Relaxed point defects in TlInSe2 (I4/mcm)

Each is one defect in a periodic cell, named by the atoms that it adds and removes. Nearby atoms may have rearranged, and its site needn't be the most stable one. Unless it was free, the lattice is the bulk crystal's, which may come from another functional.

One In vacancy (In15Se32Tl16), relaxed in r2SCAN+rVV10:
63
Lattice="8.0605 -8.0605 6.8584 8.0605 8.0605 6.8584 -8.0605 8.0605 6.8584" pbc="T T T"
Tl 0.14 0.413 1.748
Se 2.607 -1.393 3.436
Se 1.551 2.48 3.563
In 0 4.031 4.886
In 3.929 0.102 5.133
Tl 0.046 0.052 5.151
Tl 3.979 3.985 5.151
Tl -3.979 4.076 5.151
Se -1.402 2.628 6.718
Se 1.403 5.433 6.718
Se 5.365 -1.334 6.815
Se 2.591 1.44 6.923
Se 6.673 2.62 6.871
Se -2.591 6.622 6.923
Se 5.473 6.72 6.867
Se 7.203 -4.887 7.179
In 0 4.031 8.38
Tl 4.443 -3.89 8.606
Tl 7.921 -0.412 8.606
In 3.993 0.038 8.591
In 8.061 4.031 8.591
Tl 4.059 4.13 8.558
In -3.992 8.023 8.591
Tl 0.099 8.09 8.558
In 4.061 8.091 8.589
Se 1.411 2.62 10.131
Se -1.411 5.442 10.131
Se 2.637 -1.423 10.295
Se 10.662 -1.429 10.301
Se 5.454 1.394 10.295
Se 9.454 2.62 10.304
Se 6.668 5.442 10.304
Se 2.648 6.679 10.292
Se -2.636 9.484 10.295
Se 5.46 9.49 10.301
Se 1.411 10.698 10.304
Se 6.51 -2.479 10.421
In 0 4.031 11.712
In 4.132 -0.101 11.992
Tl 8.015 -0.051 12.01
In 12.068 -0.022 12.009
Tl 4.145 3.958 12.036
In 8.061 4.031 12.015
Tl 11.976 4.104 12.036
In 4.053 8.083 12.009
Tl -0.073 8.176 12.036
In 0 12.091 12.015
Se 2.696 1.335 13.674
Se 10.75 1.443 13.726
Se 6.65 2.643 13.729
Se 9.471 5.419 13.729
Se 5.371 6.619 13.726
Se 2.588 9.402 13.726
Se 1.388 13.501 13.729
Se 0.858 4.888 14.037
In 8.061 4.031 15.45
In 4 8.03 15.447
Tl 7.962 8.032 15.417
Tl 4.002 11.992 15.417
Tl 3.618 3.891 15.465
Se 6.65 5.424 17.162
Se 5.413 9.443 17.15
Tl 8.134 7.946 18.894
